Relaxed crystal structures

Tl2Ga2Sb2O7 (P-3m1), relaxed in r2SCAN:
{"group": "P-3m1", "cell": {"a": 5.778, "c": 8.444}, "sites": [["Tl", "2d", "1/3", "2/3", 0.4098], ["Ga", "2c", 0, 0, 0.2114], ["Sb", "2d", "1/3", "2/3", 0.8398], ["O", "1a", 0, 0, 0], ["O", "6i", 0.1721, 0.8279, 0.7091]]}

CdSbAsO6 (P312), relaxed in r2SCAN:
{"group": "P312", "cell": {"a": 5.06, "c": 4.858}, "sites": [["Cd", "1a", 0, 0, 0], ["As", "1d", "1/3", "2/3", 0.5], ["Sb", "1f", "2/3", "1/3", 0.5], ["O", "6l", 0.3603, 0.9795, 0.2842]]}

ZnSb2O6 (P-31m), relaxed in r2SCAN:
{"group": "P-31m", "cell": {"a": 5.186, "c": 4.493}, "sites": [["Zn", "1a", 0, 0, 0], ["Sb", "2d", "1/3", "2/3", 0.5], ["O", "6k", 0.3514, 0, 0.2631]]}
